Relaxed point defects in Cu2GeSeS2 (Cc)

Each is one defect in a periodic cell, named by the atoms that it adds and removes. Nearby atoms may have rearranged, and its site needn't be the most stable one. Unless it was free, the lattice is the bulk crystal's, which may come from another functional.

Cu in place of one S atom (Cu17Ge8S15Se8, charge -4, atomic moments summing to 0.7 μB), loosely relaxed in r2SCAN:
48
Lattice="-5.3765 -5.6963 6.2517 5.3765 -5.6963 -6.2517 7.6904 -5.6963 6.2015" pbc="T T T"
S 4.842 -6.538 -5.272
Cu 4.416 -6.601 -3.066
S 3.391 -8.534 -2.485
Se 6.7 -6.73 -2.18
S 3.371 -4.779 -2.248
Cu 4.201 -8.393 -0.458
Cu 6.678 -10.721 -0.023
Cu 3.451 -4.892 0.004
Cu 0.127 -10.253 0.056
Cu 0.31 -2.767 0.109
Ge 6.907 -6.751 0.203
Ge 0.572 -6.663 0.402
Se 2.397 -9.391 0.696
S 5.969 -8.684 0.801
Se 8.996 -10.428 0.886
S 2.43 -3.119 0.878
Cu 2.723 -7.024 1.204
Ge 2.484 -10.407 2.946
Cu 5.757 -8.69 3.083
Cu -0.9 -8.644 3.145
Se 4.199 -6.811 3.096
Cu 2.402 -2.983 3.128
Cu 5.492 -12.372 3.234
Ge 5.551 -4.751 3.195
Ge 8.915 -10.39 3.285
Ge -0.928 -4.754 3.263
Cu 1.922 -6.791 3.723
S 4.567 -10.418 3.936
S 4.52 -14.297 3.989
S 1.188 -8.794 4.047
S 7.831 -8.539 4.011
S 1.217 -4.751 3.955
Se 7.806 -12.405 4.077
Se -2.034 -6.689 4.126
Cu 4.378 -10.321 6.202
Cu 1.58 -8.275 6.219
Ge 5.045 -6.677 6.161
Cu 4.668 -14.098 6.265
Ge -2.13 -6.625 6.893
Se 6.728 -10.416 7.046
Se 0.378 -10.327 7.003
S 6.786 -14.085 7.083
S 3.629 -12.269 7.115
S 3.675 -8.383 7.094
S 0.239 -6.735 7.19
Cu 3.391 -12.328 9.408
Cu 3.501 -8.681 9.359
S 2.327 -10.463 10.184

Cu in place of one Se atom (Cu17Ge8S16Se7, charge -1), relaxed in r2SCAN:
48
Lattice="-5.3765 -5.6963 6.2517 5.3765 -5.6963 -6.2517 7.6904 -5.6963 6.2015" pbc="T T T"
Cu 4.374 -6.743 -3.036
Se 6.718 -6.609 -2.322
S 3.473 -4.783 -2.297
S 3.394 -8.644 -2.239
Cu 3.635 -8.222 -0.08
Cu 6.503 -10.502 -0.008
Cu 3.339 -4.738 -0.01
Cu 0.299 -2.783 0.009
Ge 6.815 -6.748 0.096
Ge 0.258 -6.767 0.201
Cu 2.281 -10.256 0.745
Se 8.867 -10.415 0.819
S 5.669 -8.553 0.826
S 2.415 -2.844 0.818
S 2.384 -6.642 0.871
Cu 5.418 -12.27 3.119
Ge 2.435 -10.085 3.052
Cu -0.697 -8.73 3.133
Cu 5.743 -8.706 3.117
Cu 2.455 -2.927 3.1
Cu 2.225 -6.669 3.163
Ge 9.017 -10.357 3.291
Ge -0.798 -4.757 3.324
Ge 5.724 -4.66 3.299
S 4.595 -14.231 3.943
Se 7.781 -12.387 3.947
S 7.873 -8.549 3.924
Se -1.939 -6.801 3.859
S 4.518 -10.388 3.974
Se 4.573 -6.724 3.97
S 1.34 -4.716 3.955
S 1.304 -8.476 4.139
Cu 7.531 -16.223 6.103
Cu 4.735 -14.195 6.214
Cu 4.42 -10.45 6.249
Cu 1.355 -8.375 6.387
Ge 4.679 -6.774 6.44
Ge -2.076 -6.543 6.387
S 3.574 -12.4 7.026
S 6.884 -14.335 7.059
Se 0.26 -10.407 7.094
Se 6.769 -10.415 7.06
S 3.522 -8.553 7.106
S 6.839 -6.718 7.089
S 0.132 -6.628 7.088
Cu 3.441 -12.368 9.308
Cu 3.604 -8.634 9.359
S 2.523 -10.475 10.14

Cu in place of one Se atom (Cu17Ge8S16Se7, charge -3), loosely relaxed in r2SCAN:
48
Lattice="-5.3765 -5.6963 6.2517 5.3765 -5.6963 -6.2517 7.6904 -5.6963 6.2015" pbc="T T T"
S 5.256 -6.482 -5.22
Cu 4.413 -6.7 -3.094
S 3.424 -4.782 -2.367
S 3.365 -8.559 -2.321
Se 6.734 -6.624 -2.192
Cu 3.707 -8.102 -0.184
Cu 3.313 -4.912 -0.108
Cu 6.521 -10.491 -0.002
Cu 0.477 -2.747 0.046
Ge 6.856 -6.804 0.179
Ge 0.211 -6.71 0.181
Se 8.867 -10.529 0.811
S 5.637 -8.579 0.847
Se 5.59 -4.797 0.799
S 2.605 -2.983 0.824
S 2.33 -6.711 0.868
Cu 1.745 -10.983 1.135
Cu 5.383 -12.28 3.132
Ge 2.456 -10.106 3.093
Cu 5.705 -8.659 3.138
Cu 2.451 -2.918 3.106
Ge 8.965 -10.347 3.194
Cu -0.757 -8.68 3.179
Cu 2.176 -6.635 3.16
Ge -0.834 -4.694 3.314
Ge 5.613 -4.729 3.25
Se 7.76 -12.381 3.944
Se -1.962 -6.729 3.912
Se 4.479 -6.708 3.917
S 4.584 -14.253 3.952
S 4.531 -10.389 4.032
S 7.845 -8.575 3.985
S 1.297 -4.695 3.957
S 1.278 -8.475 4.118
Cu 7.328 -16.063 6.021
Cu 4.71 -14.298 6.226
Cu 4.43 -10.474 6.331
Cu 1.254 -8.459 6.355
Ge -1.985 -6.575 6.503
Ge 4.883 -7.096 6.577
Se 6.785 -10.304 7.048
S 6.828 -14.233 7.096
S 3.608 -12.465 7.094
S 0.207 -6.648 7.107
S 3.322 -8.701 7.154
Cu 3.395 -12.397 9.368
Cu 3.524 -8.662 9.391
S 2.402 -10.492 10.108

Cu in place of one Ge atom (Cu17Ge7S16Se8, charge -3), loosely relaxed in r2SCAN:
48
Lattice="-5.3765 -5.6963 6.2517 5.3765 -5.6963 -6.2517 7.6904 -5.6963 6.2015" pbc="T T T"
Cu 4.314 -6.647 -3.138
Se 6.664 -6.688 -2.283
S 3.4 -4.749 -2.284
S 3.43 -8.533 -2.236
Cu 6.536 -10.49 -0.048
Cu -0.003 -10.402 0.032
Cu 3.579 -8.386 0.041
Cu 3.27 -4.797 0.011
Cu 0.241 -2.8 0.039
Cu 0.308 -6.769 0.23
Ge 6.803 -6.754 0.2
Se 8.864 -10.397 0.77
Se 2.345 -10.33 0.831
S 5.707 -8.584 0.85
S 2.381 -2.893 0.828
S 2.441 -6.665 0.863
Cu 5.553 -12.295 3.11
Cu -0.844 -8.7 3.07
Cu 5.741 -8.637 3.143
Cu 2.191 -6.649 3.084
Cu 2.472 -2.96 3.116
Ge -0.843 -4.605 3.183
Ge 8.936 -10.439 3.268
Ge 2.443 -10.306 3.297
Ge 5.755 -4.635 3.315
S 4.6 -14.212 3.921
S 7.877 -8.555 3.937
S 1.289 -4.728 3.922
Se 7.806 -12.368 3.984
S 4.581 -10.422 3.951
S 1.274 -8.524 3.973
Se -1.964 -6.694 3.957
Se 4.537 -6.682 3.972
Cu 4.715 -14.152 6.217
Cu 1.409 -8.437 6.241
Cu 4.48 -10.442 6.273
Ge -1.905 -6.738 6.426
Ge 4.698 -6.746 6.436
S 6.783 -14.231 7.045
S 3.574 -12.372 7.035
Se 6.78 -10.464 7.037
S 6.842 -6.665 7.036
Se 0.255 -10.384 7.103
S 3.533 -8.547 7.069
S 0.25 -6.665 7.062
Cu 3.404 -12.341 9.339
Cu 3.625 -8.579 9.36
S 2.523 -10.421 10.179

Cu in place of one Ge atom (Cu17Ge7S16Se8, charge -1), relaxed in r2SCAN:
48
Lattice="-5.3765 -5.6963 6.2517 5.3765 -5.6963 -6.2517 7.6904 -5.6963 6.2015" pbc="T T T"
Cu 4.326 -6.655 -3.143
S 3.419 -8.539 -2.266
Se 6.663 -6.679 -2.289
S 3.417 -4.76 -2.284
Cu 6.542 -10.47 -0.027
Cu -0.01 -10.401 0.018
Cu 3.541 -8.336 0.001
Cu 3.311 -4.785 0.011
Cu 0.243 -2.8 0.044
Cu 0.285 -6.857 0.211
Ge 6.795 -6.746 0.188
Se 8.85 -10.412 0.827
Se 2.34 -10.345 0.837
S 5.659 -8.566 0.828
S 2.406 -6.631 0.815
S 2.382 -2.886 0.843
Cu 5.557 -12.321 3.123
Cu -0.836 -8.693 3.105
Cu 5.746 -8.642 3.114
Cu 2.233 -6.612 3.057
Cu 2.481 -2.949 3.128
Ge -0.826 -4.621 3.202
Ge 8.939 -10.431 3.31
Ge 2.47 -10.318 3.294
Ge 5.744 -4.63 3.3
S 7.862 -8.552 3.947
S 1.293 -8.5 3.913
Se 4.539 -6.681 3.946
S 1.309 -4.726 3.942
S 4.601 -14.208 3.966
Se 7.822 -12.407 3.999
S 4.604 -10.422 3.956
Se -1.971 -6.686 3.985
Cu 1.423 -8.39 6.181
Cu 4.682 -14.167 6.254
Cu 4.499 -10.442 6.271
Ge -1.892 -6.739 6.446
Ge 4.679 -6.749 6.429
S 3.563 -12.357 7.049
S 6.821 -6.671 7.032
S 6.756 -14.264 7.069
Se 6.796 -10.476 7.057
Se 0.276 -10.354 7.076
S 3.521 -8.558 7.058
S 0.268 -6.656 7.08
Cu 3.404 -12.35 9.345
Cu 3.61 -8.608 9.338
S 2.508 -10.435 10.182

Cu in place of one Ge atom (Cu17Ge7S16Se8, charge -2, atomic moments summing to 0.9 μB), loosely relaxed in r2SCAN:
48
Lattice="-5.3765 -5.6963 6.2517 5.3765 -5.6963 -6.2517 7.6904 -5.6963 6.2015" pbc="T T T"
Cu 4.318 -6.656 -3.142
S 3.421 -8.54 -2.253
Se 6.662 -6.681 -2.285
S 3.411 -4.757 -2.285
Cu 6.539 -10.479 -0.032
Cu -0.006 -10.403 0.027
Cu 3.553 -8.364 0.019
Cu 3.3 -4.782 0.011
Cu 0.242 -2.8 0.044
Cu 0.306 -6.82 0.219
Ge 6.801 -6.751 0.192
Se 8.857 -10.411 0.807
Se 2.341 -10.342 0.837
S 5.677 -8.571 0.833
S 2.432 -6.64 0.838
S 2.382 -2.885 0.838
Cu 5.551 -12.308 3.119
Cu -0.846 -8.693 3.085
Cu 5.745 -8.642 3.123
Cu 2.209 -6.617 3.072
Cu 2.479 -2.948 3.125
Ge -0.834 -4.613 3.193
Ge 8.941 -10.431 3.293
Ge 2.456 -10.311 3.297
Ge 5.75 -4.635 3.305
S 4.604 -14.214 3.947
S 7.868 -8.555 3.944
S 1.281 -8.508 3.932
S 1.297 -4.718 3.938
Se 7.818 -12.388 3.989
S 4.591 -10.421 3.953
Se -1.969 -6.687 3.973
Se 4.543 -6.683 3.954
Cu 4.693 -14.165 6.239
Cu 1.417 -8.412 6.202
Cu 4.486 -10.441 6.274
Ge -1.895 -6.738 6.437
Ge 4.688 -6.749 6.429
S 3.568 -12.364 7.043
Se 6.789 -10.472 7.048
S 6.828 -6.67 7.032
S 6.768 -14.248 7.055
Se 0.274 -10.37 7.086
S 3.526 -8.55 7.063
S 0.26 -6.662 7.073
Cu 3.403 -12.348 9.342
Cu 3.612 -8.601 9.349
S 2.513 -10.434 10.183

Ge in place of one S atom (Cu16Ge9S15Se8, charge -2), relaxed in r2SCAN:
48
Lattice="-5.3765 -5.6963 6.2517 5.3765 -5.6963 -6.2517 7.6904 -5.6963 6.2015" pbc="T T T"
Cu 4.466 -6.66 -3.209
S 3.429 -8.542 -2.468
Se 6.771 -6.666 -2.383
S 3.435 -4.801 -2.426
Cu 3.96 -7.858 -0.436
Cu 3.464 -5.159 -0.171
Cu 6.434 -10.564 0.015
Cu 0.34 -2.885 0.02
Cu 0.127 -10.33 0.076
Ge 6.884 -6.705 0.118
Ge 0.25 -6.851 0.264
S 2.464 -3.302 0.741
Se 8.835 -10.472 0.814
Se 2.431 -9.624 0.793
S 5.776 -8.522 0.778
S -0.641 -0.966 0.773
Ge 2.511 -6.882 1.127
Cu 2.446 -3.045 2.997
Cu 5.398 -12.309 3.147
Cu -0.879 -8.605 3.135
Cu 5.74 -8.636 3.068
Ge 2.403 -10.165 3.169
Ge 8.951 -10.412 3.262
Ge -0.865 -4.739 3.274
Ge 5.719 -4.659 3.305
Cu 2.168 -6.713 3.434
S 4.53 -14.26 3.937
Se 7.716 -12.396 3.935
S 4.524 -10.358 3.916
S 7.863 -8.57 3.915
Se 4.561 -6.709 4.021
S 1.255 -4.723 3.994
Se -2.034 -6.681 4.051
S 1.162 -8.577 4.15
Cu 4.529 -14.193 6.205
Cu 4.407 -10.408 6.198
Cu 1.439 -8.322 6.373
Ge 4.844 -6.742 6.465
Ge -2.197 -6.77 6.725
Se 6.718 -10.47 7.02
S 6.625 -14.267 7.056
S 3.595 -12.323 7.062
Se 0.325 -10.387 7.099
S 3.589 -8.502 7.082
S 0.122 -6.684 7.124
Cu 3.409 -12.34 9.351
Cu 3.546 -8.635 9.371
S 2.48 -10.445 10.196

Ge in place of one Se atom (Cu16Ge9S16Se7, charge -2), loosely relaxed in r2SCAN:
48
Lattice="-5.3765 -5.6963 6.2517 5.3765 -5.6963 -6.2517 7.6904 -5.6963 6.2015" pbc="T T T"
Cu 4.4 -6.622 -3.158
S 3.461 -8.502 -2.317
Se 6.699 -6.651 -2.284
S 3.455 -4.746 -2.319
Cu 0.04 -10.458 0.038
Cu 6.528 -10.474 0.005
Cu 3.555 -8.454 -0.027
Cu 3.29 -4.778 -0.03
Cu 0.282 -2.739 0.028
Ge 6.785 -6.775 0.147
Ge 0.248 -6.762 0.219
Ge 2.262 -10.253 0.684
Se 8.876 -10.415 0.823
S 5.637 -8.563 0.836
S 2.394 -6.665 0.816
S 2.418 -2.885 0.818
Cu 5.466 -12.304 3.083
Ge 2.478 -10.285 3.08
Cu 5.736 -8.672 3.119
Cu -0.78 -8.648 3.138
Cu 2.229 -6.657 3.115
Cu 2.446 -2.933 3.103
Ge 8.998 -10.342 3.28
Ge -0.812 -4.667 3.345
Ge 5.704 -4.649 3.271
S 4.576 -14.222 3.933
S 7.861 -8.537 3.94
Se 7.808 -12.39 3.952
S 4.575 -10.426 3.975
S 1.328 -8.548 3.994
Se -1.961 -6.7 3.985
Se 4.552 -6.71 3.957
S 1.334 -4.738 3.956
Cu 4.642 -14.137 6.208
Cu 4.437 -10.469 6.252
Cu 1.425 -8.47 6.255
Ge 4.662 -6.815 6.44
Ge -1.936 -6.611 6.544
S 6.763 -14.245 7.048
Se 0.222 -10.42 7.048
S 6.825 -6.642 7.004
S 3.536 -12.363 7.079
Se 6.774 -10.395 7.072
S 3.512 -8.612 7.123
S 0.273 -6.707 7.06
Cu 3.403 -12.323 9.373
Cu 3.624 -8.662 9.401
S 2.455 -10.436 10.196

Ge in place of one Cu atom (Cu15Ge9S16Se8, charge +3), relaxed in r2SCAN:
48
Lattice="-5.3765 -5.6963 6.2517 5.3765 -5.6963 -6.2517 7.6904 -5.6963 6.2015" pbc="T T T"
Cu 4.318 -6.676 -3.106
S 3.388 -8.567 -2.277
Se 6.641 -6.715 -2.267
S 3.434 -4.773 -2.276
Cu 0.039 -10.514 0.02
Cu 6.536 -10.453 -0.014
Cu 3.55 -8.439 -0.015
Cu 3.312 -4.745 0.025
Cu 0.257 -2.733 0.018
Ge 6.778 -6.766 0.206
Ge 0.303 -6.653 0.179
Se 2.36 -10.391 0.826
Se 8.861 -10.387 0.796
S 5.644 -8.568 0.843
S 2.43 -6.663 0.809
S 2.365 -2.876 0.857
Cu 5.5 -12.327 3.116
Ge -0.814 -8.616 3.14
Cu 5.74 -8.643 3.114
Cu 2.258 -6.606 3.094
Cu 2.48 -2.949 3.139
Ge 8.888 -10.309 3.227
Ge -0.733 -4.561 3.246
Ge 2.485 -10.454 3.263
Ge 5.719 -4.633 3.298
Se 7.828 -12.411 3.932
S 4.595 -10.416 3.935
S 1.347 -8.502 3.949
Se 4.554 -6.693 3.945
S 4.594 -14.215 3.975
S 7.845 -8.497 3.951
Se -2.02 -6.619 3.968
S 1.358 -4.733 3.959
Cu 4.682 -14.142 6.243
Cu 4.411 -10.452 6.21
Cu 1.4 -8.434 6.225
Ge 4.65 -6.762 6.401
Ge -1.841 -6.783 6.535
S 6.822 -14.298 7.035
S 3.546 -12.351 7.046
Se 6.742 -10.365 7.016
S 3.508 -8.564 7.047
Se 0.253 -10.397 7.089
S 0.299 -6.659 7.082
S 6.783 -6.68 7.057
Cu 3.346 -12.313 9.316
Cu 3.602 -8.661 9.312
S 2.484 -10.422 10.198

Ge in place of one Cu atom (Cu15Ge9S16Se8, charge +1), relaxed in r2SCAN:
48
Lattice="-5.3765 -5.6963 6.2517 5.3765 -5.6963 -6.2517 7.6904 -5.6963 6.2015" pbc="T T T"
Cu 4.296 -6.616 -3.091
S 3.425 -8.547 -2.277
Se 6.665 -6.655 -2.249
S 3.26 -4.797 -2.113
Cu 0.041 -10.431 -0.011
Cu 6.512 -10.428 -0.004
Cu 3.529 -8.431 -0.012
Cu 0.225 -2.713 0.017
Ge 6.757 -6.722 0.218
Ge 0.268 -6.637 0.158
Cu 3.242 -4.724 0.183
Se 8.846 -10.349 0.809
Se 2.392 -10.387 0.851
S 5.627 -8.533 0.852
S 2.377 -6.685 0.854
S 2.327 -2.802 0.873
Ge -0.327 -9.711 2.618
Cu 5.508 -12.342 3.093
Cu 5.729 -8.606 3.123
Cu 2.228 -6.581 3.138
Cu 2.422 -2.917 3.141
Ge 2.588 -10.356 3.338
Ge 8.883 -10.299 3.265
Ge -0.817 -4.668 3.336
Ge 5.727 -4.616 3.305
S 4.551 -14.212 3.914
Se 7.809 -12.379 3.914
S 7.83 -8.468 3.947
Se -1.915 -6.759 3.943
S 4.693 -10.427 3.973
S 1.44 -8.51 4.002
Se 4.544 -6.659 3.954
S 1.319 -4.702 3.965
Cu 4.545 -14.071 6.162
Cu 4.429 -10.44 6.246
Cu 1.413 -8.399 6.266
Ge -1.86 -6.761 6.391
Ge 4.633 -6.722 6.41
S 6.72 -14.143 6.826
S 6.774 -6.636 7.041
S 3.514 -12.313 7.088
Se 0.222 -10.358 7.103
Se 6.75 -10.352 7.074
S 3.528 -8.538 7.077
S 0.262 -6.639 7.07
Cu 3.631 -8.632 9.35
Cu 3.463 -12.301 9.392
S 2.501 -10.41 10.163

Ge in place of one Cu atom (Cu15Ge9S16Se8, charge +2, atomic moments summing to 0.8 μB), relaxed in r2SCAN:
48
Lattice="-5.3765 -5.6963 6.2517 5.3765 -5.6963 -6.2517 7.6904 -5.6963 6.2015" pbc="T T T"
Cu 4.344 -6.649 -3.126
S 3.427 -8.538 -2.28
Se 6.656 -6.695 -2.278
S 3.329 -4.857 -2.226
Cu 0.055 -10.498 -0.01
Cu 6.534 -10.454 -0.006
Cu 3.54 -8.443 -0.014
Cu 0.246 -2.74 0.033
Cu 3.283 -4.761 0.059
Ge 6.764 -6.761 0.19
Ge 0.278 -6.677 0.152
Se 8.862 -10.383 0.796
S 5.638 -8.565 0.841
S 2.396 -6.684 0.818
Se 2.36 -10.383 0.857
S 2.358 -2.867 0.855
Cu 5.499 -12.345 3.098
Ge -0.763 -8.675 3.124
Cu 5.74 -8.642 3.113
Cu 2.271 -6.578 3.091
Cu 2.471 -2.95 3.129
Ge 8.884 -10.333 3.234
Ge 2.524 -10.411 3.299
Ge -0.763 -4.591 3.282
Ge 5.723 -4.633 3.29
S 4.582 -14.223 3.941
Se 7.811 -12.408 3.916
S 4.641 -10.437 3.939
Se 4.569 -6.685 3.946
S 1.512 -8.493 4.018
S 7.837 -8.519 3.961
Se -2.064 -6.584 4.006
S 1.344 -4.727 3.962
Cu 4.641 -14.122 6.205
Cu 4.422 -10.453 6.215
Cu 1.416 -8.438 6.28
Ge 4.66 -6.752 6.408
Ge -1.864 -6.763 6.512
S 6.799 -14.261 6.889
S 3.53 -12.344 7.044
Se 6.747 -10.383 7.039
S 6.799 -6.656 7.043
Se 0.232 -10.395 7.08
S 3.54 -8.562 7.077
S 0.281 -6.659 7.07
Cu 3.315 -12.341 9.308
Cu 3.63 -8.647 9.343
S 2.49 -10.422 10.165
